Relaxed surfaces of Rh5Si3 (Pbam)

Miller indices refer to the conventional cell with roughly a = 5.3 Å, b = 10.2 Å, c = 3.9 Å. A slab's termination, or an adsorbate's site, needn't be the most stable one. Unless it was free, the lattice is the bulk crystal's, which may come from another functional.

A (041) slab (50 Rh and 30 Si atoms), relaxed in PBEsol:
80
Lattice="5.2838 0 0 0 18.5643 0 0 0 23.4089" pbc="T T F"
Rh 4.433 8.317 7.285
Rh 3.493 17.599 7.285
Rh 1.855 1.251 7.391
Si 3.255 3.664 7.421
Si 5.136 6.037 7.423
Rh 0.787 10.533 7.391
Si 4.67 12.946 7.421
Si 2.79 15.319 7.423
Rh 2.644 6.047 7.559
Si 2.118 8.589 7.635
Rh 5.282 15.329 7.559
Si 0.524 17.871 7.635
Rh 0.901 3.896 7.749
Rh 1.741 13.178 7.749
Rh 4.495 1.643 7.75
Rh 3.431 10.925 7.75
Si 3.15 0.29 9.25
Si 4.776 9.572 9.25
Rh 0.794 7.284 9.261
Rh 1.848 16.566 9.261
Rh 4.357 5.018 9.497
Rh 3.569 14.3 9.497
Si 5.2 2.771 9.632
Si 2.726 12.053 9.632
Rh 2.69 2.715 9.681
Si 1.956 5.171 9.668
Rh 5.236 11.997 9.681
Si 0.686 14.454 9.668
Rh 0.874 0.601 9.824
Rh 3.451 7.641 9.79
Rh 1.768 9.883 9.824
Rh 4.475 16.923 9.79
Rh 0.815 3.943 11.419
Rh 1.826 13.225 11.419
Si 4.671 6.377 11.492
Si 3.255 15.659 11.492
Rh 4.405 1.731 11.694
Rh 1.763 6.525 11.715
Rh 0 8.769 11.704
Si 2.642 8.769 11.704
Rh 3.521 11.013 11.694
Rh 0.879 15.807 11.715
Si 0 18.051 11.704
Rh 2.642 18.051 11.704
Si 2.029 1.878 11.917
Si 0.613 11.16 11.917
Rh 3.457 4.312 11.99
Rh 4.468 13.594 11.99
Rh 0.809 0.614 13.619
Rh 3.516 7.654 13.585
Rh 1.833 9.897 13.619
Rh 4.41 16.936 13.585
Si 4.598 3.084 13.741
Rh 0.048 5.541 13.728
Si 3.328 12.366 13.741
Rh 2.594 14.823 13.728
Si 2.558 5.484 13.777
Si 0.084 14.766 13.777
Rh 1.715 3.237 13.911
Rh 0.927 12.519 13.911
Rh 3.436 0.971 14.148
Rh 4.49 10.254 14.148
Si 0.508 7.966 14.159
Si 2.134 17.248 14.159
Rh 3.543 4.359 15.66
Rh 1.853 6.612 15.659
Rh 4.383 13.641 15.66
Rh 0.789 15.895 15.659
Si 3.166 8.948 15.773
Si 4.76 18.23 15.773
Rh 0.002 2.208 15.85
Rh 2.64 11.49 15.85
Si 2.494 2.218 15.986
Si 0.613 4.591 15.987
Rh 4.497 7.004 16.018
Si 0.148 11.5 15.986
Si 2.028 13.873 15.987
Rh 3.429 16.287 16.018
Rh 0.851 9.221 16.124
Rh 1.791 18.503 16.124

A (100) slab (20 Rh and 12 Si atoms), relaxed in PBEsol:
32
Lattice="3.8928 0 0 0 10.1078 0 0 0 24.0591" pbc="T T F"
Rh 0 7.756 7.29
Rh 1.946 1.234 7.418
Si 1.946 3.589 7.739
Si 0 10.084 8.003
Si 1.946 6.647 8.074
Rh 0 5.028 8.323
Rh 0 2.355 8.93
Rh 1.946 8.973 8.885
Rh 0 7.27 9.879
Si 1.946 1.416 9.952
Rh 1.946 3.919 10.058
Rh 0 0.009 10.585
Si 0 5.113 10.772
Si 1.946 8.476 11.171
Rh 0 2.876 11.608
Rh 1.946 6.117 11.741
Rh 1.946 1.063 12.318
Rh 0 7.93 12.451
Si 1.946 3.422 12.888
Si 0 0.059 13.287
Rh 0 5.063 13.474
Rh 1.946 8.973 14.001
Si 1.946 6.47 14.107
Rh 0 2.216 14.18
Rh 0 7.409 15.129
Rh 1.946 3.919 15.174
Rh 0 10.082 15.736
Si 1.946 1.593 15.985
Si 0 5.03 16.056
Si 1.946 8.643 16.321
Rh 1.946 6.288 16.641
Rh 0 2.702 16.769

A (010) slab (20 Rh and 12 Si atoms), relaxed in PBEsol:
32
Lattice="3.8928 0 0 0 5.2838 0 0 0 33.8515" pbc="T T F"
Rh 0 3.584 7.278
Si 1.946 4.554 8.068
Rh 1.946 1.633 8.287
Si 0 2.522 9.291
Rh 0 0.002 9.443
Rh 1.946 3.527 10.413
Si 1.946 0.619 10.83
Rh 0 1.855 11.543
Rh 0 4.474 12.216
Si 1.946 3.248 12.911
Rh 1.946 0.916 13.3
Si 0 0.034 14.392
Rh 0 2.662 14.398
Rh 1.946 4.41 15.466
Si 1.946 2.101 15.932
Rh 0 0.846 16.572
Rh 0 3.488 17.279
Si 1.946 4.743 17.92
Rh 1.946 1.768 18.385
Rh 0 0.02 19.454
Si 0 2.676 19.46
Rh 1.946 3.558 20.551
Si 1.946 0.606 20.941
Rh 0 1.832 21.636
Rh 0 4.497 22.308
Si 1.946 3.261 23.021
Rh 1.946 0.885 23.439
Rh 0 2.644 24.408
Si 0 5.164 24.56
Rh 1.946 4.275 25.564
Si 1.946 1.912 25.783
Rh 0 0.942 26.573

A (110) slab (30 Rh and 18 Si atoms), relaxed in PBEsol with the first 16 atoms held:
48
Lattice="3.8928 0 0 0 11.4056 0 0 0 27.5485" pbc="T T F"
Si 1.946 8.434 11.853
Rh 1.946 5.578 12.014
Rh 0 10.277 12.457
Si 1.946 3.254 12.854
Rh 0 1.641 13.06
Rh 0 7.343 13.06
Si 1.946 0.027 13.266
Rh 0 4.41 13.664
Rh 1.946 9.109 14.107
Si 1.946 6.253 14.268
Rh 1.946 1.492 15.107
Rh 0 10.877 15.124
Si 0 2.865 15.402
Si 0 8.567 15.402
Rh 1.946 4.237 15.696
Rh 0 6.258 15.679
Si 1.946 5.879 7.368
Rh 1.946 3.429 7.483
Rh 0 7.742 7.796
Si 1.946 0.883 8.257
Si 1.946 9.053 8.424
Rh 0 5.057 8.524
Rh 0 10.714 8.461
Rh 0 2.075 8.9
Rh 1.946 6.8 9.523
Si 1.946 3.813 9.681
Rh 0 8.484 10.435
Rh 1.946 10.417 10.439
Si 0 0.409 10.641
Si 0 6.14 10.742
Rh 1.946 1.757 10.984
Rh 0 3.788 11.055
Si 1.946 10.982 16.61
Rh 1.946 7.968 16.692
Rh 0 1.265 17.211
Rh 0 4.077 17.608
Si 1.946 5.664 17.602
Rh 0 9.792 17.58
Si 1.946 2.38 18.321
Rh 0 6.901 18.38
Si 1.946 8.748 18.926
Rh 1.946 11.372 19.013
Rh 1.946 4.348 19.624
Rh 0 2.239 19.74
Rh 0 9.182 20.194
Si 0 0.043 20.285
Si 0 5.511 20.314
Rh 1.946 6.966 20.412

A (121) slab (40 Rh and 24 Si atoms), relaxed in PBEsol with the first 24 atoms held:
64
Lattice="6.563 0 0 -1.9449 11.8936 0 0 0 24.994" pbc="T T F"
Rh 3.59 1.053 10.935
Rh -0.251 10.88 10.855
Rh 6.13 2.271 11.048
Rh 2.127 3.469 11.165
Si 4.436 9.416 11.165
Rh 4.687 4.667 11.282
Rh 0.664 5.886 11.395
Rh 2.56 7.953 11.476
Rh 3.772 11.522 11.896
Si 1.428 1.17 11.978
Si 1.61 10.536 12.254
Si 4.254 2.643 12.497
Rh 0 8.59 12.497
Si 4.953 6.645 12.74
Si 0.517 4.117 13.016
Rh 2.791 5.658 13.098
Rh 4.003 9.228 13.518
Rh -0.664 11.295 13.599
Rh 3.821 0.619 13.712
Rh -0.182 1.818 13.829
Si 2.127 7.764 13.829
Rh 2.378 3.016 13.946
Rh 4.918 4.234 14.059
Rh 0.251 6.301 14.139
Rh 6.471 0.016 7.526
Si 2.976 10.113 7.568
Si 5.166 7.363 7.878
Rh 0.859 9.073 7.854
Rh 3.881 0.458 8.138
Rh 5.783 2.586 8.335
Rh 1.849 4.097 8.504
Si -0.013 11.157 8.461
Rh 4.482 5.134 8.612
Rh 0.553 6.461 8.674
Rh 2.959 7.589 8.688
Rh 4.87 9.502 8.812
Si 3.583 2.698 9.045
Rh 1.49 1.425 9.3
Si 5.725 0.434 9.622
Si -0.1 4.349 9.732
Rh 2.336 10.21 9.919
Si 0.67 8.368 10.1
Si 2.76 5.715 10.155
Rh 5.095 7.282 10.441
Rh 1.477 9.862 14.581
Si 3.761 11.41 14.711
Si -0.715 8.888 14.92
Rh 4.285 6.958 15.05
Si 2.034 0.956 15.255
Si 2.583 4.96 15.464
Rh 0.458 3.951 15.672
Si 4.839 2.498 15.802
Rh 1.807 7.43 16.216
Rh 4.146 0.048 16.432
Rh 3.619 9.472 16.352
Rh -0.495 10.828 16.362
Si -0.07 6.012 16.514
Rh 0.155 1.401 16.577
Rh 2.676 2.708 16.603
Rh 4.498 4.807 16.786
Si 1.336 9.622 17.086
Rh -0.693 8.141 17.15
Si 3.781 7.015 17.376
Si 4.153 11.335 17.615

A (101) slab (40 Rh and 24 Si atoms), relaxed in PBEsol:
64
Lattice="6.563 0 0 0 10.1078 0 0 0 27.3796" pbc="T T F"
Rh 1.894 0.514 7.291
Rh 5.515 2.199 7.901
Si 2.522 8.577 8.052
Si 6.411 0.07 8.23
Si 3.327 1.874 8.48
Rh 6.284 4.968 8.508
Rh 3.682 4.231 8.781
Rh 0.411 7.935 8.753
Rh 4.479 9.021 9.12
Rh 1.264 2.719 9.302
Si 4.873 6.626 9.351
Si 1.741 5.054 9.627
Si 5.502 3.387 10.004
Rh 1.956 10.082 9.962
Rh 2.667 7.169 10.121
Rh 5.895 0.968 10.347
Rh 3.441 2.231 10.881
Rh 0.152 6.272 10.927
Si 0.338 8.661 11.037
Si 3.991 10.076 11.3
Rh 4.154 5.115 11.403
Si 1.191 1.672 11.59
Rh 1.566 4.073 11.835
Rh 4.736 7.929 11.825
Rh 5.609 2.875 12.344
Si 2.404 6.511 12.504
Rh 2.226 8.918 12.453
Si 6.178 5.073 12.919
Rh 6.236 10.095 12.935
Si 3.418 3.545 13.238
Rh 3.697 1.091 13.411
Rh 0.242 7.267 13.483
Rh 1.157 2.213 13.896
Rh 4.265 6.145 13.969
Si 4.543 8.599 14.141
Rh 1.726 5.041 14.445
Si 1.784 0.019 14.461
Si 5.558 1.457 14.876
Rh 5.735 3.865 14.926
Rh 2.353 7.929 15.036
Rh 6.396 9.127 15.545
Rh 3.226 2.875 15.554
Si 0.208 6.725 15.789
Rh 3.808 0.061 15.976
Si 3.971 5.022 16.08
Si 1.061 3.607 16.342
Rh 1.247 1.218 16.452
Rh 4.521 7.285 16.498
Rh 2.067 6.022 17.033
Rh 5.295 2.115 17.258
Rh 6.006 5.028 17.418
Si 2.46 8.441 17.376
Si 6.221 0 17.753
Si 3.089 1.572 18.029
Rh 0.135 7.773 18.078
Rh 3.483 3.967 18.26
Rh 0.987 2.881 18.626
Rh 4.28 9.284 18.599
Si 4.635 6.928 18.899
Rh 1.678 10.022 18.872
Si 1.551 5.123 19.15
Si 5.44 3.523 19.328
Rh 2.447 7.253 19.479
Rh 6.068 5.568 20.089

A (111) slab (40 Rh and 24 Si atoms), relaxed in PBEsol with the first 24 atoms held:
64
Lattice="6.563 0 0 2.309 10.5826 0 0 0 26.3139" pbc="T T F"
Rh 4.003 10.529 10.991
Si 1.428 2.343 11.529
Rh 2.791 6.968 11.483
Si 4.254 3.899 11.66
Si 2.127 9.19 11.66
Rh 5.717 0.83 11.837
Si 7.08 5.455 11.792
Rh 6.814 7.852 12.329
Si 5.864 10.548 12.432
Rh 4.918 5.832 12.771
Rh 2.378 4.624 12.969
Rh 6.381 3.435 13.157
Rh 4.254 8.726 13.157
Rh 3.821 2.246 13.345
Rh 1.281 1.038 13.543
Si 2.644 6.904 13.882
Rh 8.257 9.6 13.985
Si 5.681 1.414 14.522
Rh 7.045 6.04 14.477
Si 1.945 2.971 14.654
Si 6.381 8.262 14.654
Si 4.771 4.527 14.785
Rh 5.717 10.484 14.831
Rh 4.505 6.924 15.323
Rh 6.405 0.176 7.501
Rh 2.138 4.799 7.617
Rh 5.611 2.842 7.761
Rh 3.793 0.681 7.989
Si 7.163 9.04 8.005
Si 3.436 3.081 8.392
Rh 5.055 8.044 8.541
Si 6.665 4.695 8.645
Si 4.161 10.222 8.6
Si 2.953 6.543 8.83
Rh 1.425 1.973 8.882
Rh 2.491 8.736 9.344
Si 5.647 1.067 9.439
Rh 7.213 6.722 9.681
Rh 4.735 5.532 9.884
Rh 2.163 4.363 10.286
Rh 6.562 9.647 10.277
Rh 6.123 3.217 10.433
Rh 3.6 1.937 10.553
Si 4.988 7.755 10.855
Si 3.56 9.577 15.415
Rh 2.559 4.934 15.81
Rh 6.616 3.657 15.93
Rh 4.022 2.496 16.029
Rh 1.954 7.819 16.041
Rh 1.485 1.246 16.23
Rh 5.519 0.121 16.629
Si 6.864 5.952 16.936
Rh 6.021 8.651 17.041
Rh 4.705 5.019 17.391
Si 3.323 0.453 17.579
Si 6.357 2.032 17.688
Si 4.185 7.288 17.67
Rh 3.495 9.55 17.774
Si 2.611 3.776 17.993
Rh 2.2 6.217 18.276
Si 7.99 8.503 18.26
Rh 6.924 4.118 18.582
Rh 4.38 2.426 18.706
Rh 1.775 1.679 18.857

A (111) slab (80 Rh and 48 Si atoms), relaxed in PBEsol:
128
Lattice="11.4056 0 0 4.8956 12.1788 0 0 0 26.3139" pbc="T T F"
Rh 0.225 0.114 7.468
Rh 8.05 6.067 7.482
Rh 6.088 2.463 7.631
Rh 8.531 8.735 7.612
Rh 7.886 12.029 7.729
Rh 5.277 5.91 7.775
Si 10.612 2.199 8.003
Rh 1.665 2.328 7.997
Rh 3.894 8.379 7.998
Si 12.96 8.284 8.09
Si 4.008 1.831 8.345
Si 6.485 7.794 8.27
Rh 10.351 4.51 8.535
Si 15.3 10.626 8.514
Si 6.894 4.385 8.571
Si 12.724 4.487 8.632
Si 9.443 10.551 8.571
Rh 12.94 10.576 8.578
Si 7.37 0.946 8.78
Si 9.769 7.053 8.757
Rh 6.192 10.087 8.843
Rh 3.605 4.134 9.003
Rh 9.597 0.541 9.301
Rh 12.039 6.582 9.303
Si 1.357 0.414 9.407
Si 3.61 6.491 9.378
Rh 8.423 2.964 9.67
Rh 10.88 9.041 9.663
Rh 10.829 11.781 9.983
Rh 8.372 5.666 10.116
Rh 5.684 2.425 10.299
Rh 11.347 2.495 10.31
Rh 8.122 8.524 10.305
Rh 5.662 5.266 10.398
Rh 5.317 8.064 10.449
Rh 13.801 8.509 10.358
Rh 8.132 11.377 10.399
Rh 2.876 2.029 10.529
Si 10.368 4.631 10.926
Rh 15.568 10.634 10.905
Si 12.775 10.719 10.907
Rh 13.085 4.56 11.004
Si 6.471 10.022 11.373
Rh 7.855 0.917 11.454
Si 4.069 3.921 11.478
Rh 10.295 7.013 11.499
Si 10.183 0.702 11.63
Si 4.531 0.75 11.63
Si 6.967 6.828 11.647
Si 7.289 3.645 11.722
Si 12.618 6.79 11.672
Si 9.73 9.688 11.749
Rh 1.11 0.397 11.776
Rh 3.571 6.473 11.801
Rh 9.541 2.94 12.382
Si 3.619 8.884 12.425
Rh 11.985 9.034 12.364
Si 1.118 2.773 12.467
Rh 10.917 11.57 12.806
Rh 8.479 5.48 12.869
Rh 5.876 2.191 13.024
Rh 8.312 8.268 13.054
Rh 13.87 11.057 13.117
Rh 5.7 4.979 13.158
Rh 11.389 4.987 13.197
Rh 8.153 11.065 13.156
Rh 3.081 1.674 13.29
Rh 5.542 7.775 13.26
Rh 5.374 10.564 13.445
Rh 2.937 4.473 13.508
Si 7.84 1.092 13.847
Rh 10.822 0.925 13.932
Si 10.234 7.16 13.889
Rh 13.274 7.01 13.95
Rh 7.848 3.468 14.538
Rh 10.283 9.571 14.513
Si 1.669 0.22 14.592
Si 4.123 6.355 14.565
Si 12.641 9.254 14.642
Si 4.427 3.115 14.684
Si 10.18 3.163 14.684
Si 6.886 9.216 14.667
Rh 14.964 9.031 14.815
Si 9.785 12.123 14.836
Rh 12.509 2.948 14.86
Si 7.382 6.022 14.941
Rh 12.174 11.484 15.309
Si 12.484 5.324 15.407
Rh 9.691 5.41 15.409
Si 14.891 11.412 15.388
Rh 6.082 1.836 15.785
Rh 5.721 4.667 15.915
Rh 8.536 7.979 15.865
Rh 8.192 10.778 15.916
Rh 3.273 1.44 16.015
Rh 9.017 1.37 16.004
Rh 5.732 7.519 16.009
Rh 11.458 7.535 15.956
Rh 5.481 10.378 16.197
Rh 3.024 4.263 16.331
Rh 0.535 0.901 16.644
Rh 2.973 7.003 16.65
Si 7.601 3.451 16.907
Si 10.243 9.552 16.935
Rh 10.766 3.324 17.013
Rh 13.22 9.462 17.011
Rh 10.248 11.91 17.311
Si 1.588 2.919 17.534
Rh 7.662 5.957 17.471
Si 4.084 8.991 17.557
Si 4.411 5.492 17.743
Rh 12.319 5.467 17.736
Si 12.535 11.557 17.682
Si 6.959 11.659 17.743
Si 9.959 5.418 17.8
Rh 14.908 11.534 17.779
Si 4.95 2.034 17.969
Si 7.368 8.25 18.044
Si 12.299 7.76 18.224
Rh 7.293 1.537 18.317
Si 9.751 1.666 18.311
Rh 9.96 7.665 18.316
Rh 8.577 10.134 18.539
Rh 5.967 4.015 18.585
Rh 2.869 1.402 18.683
Rh 5.323 7.309 18.702
Rh 8.733 3.751 18.846
Rh 5.803 9.977 18.832
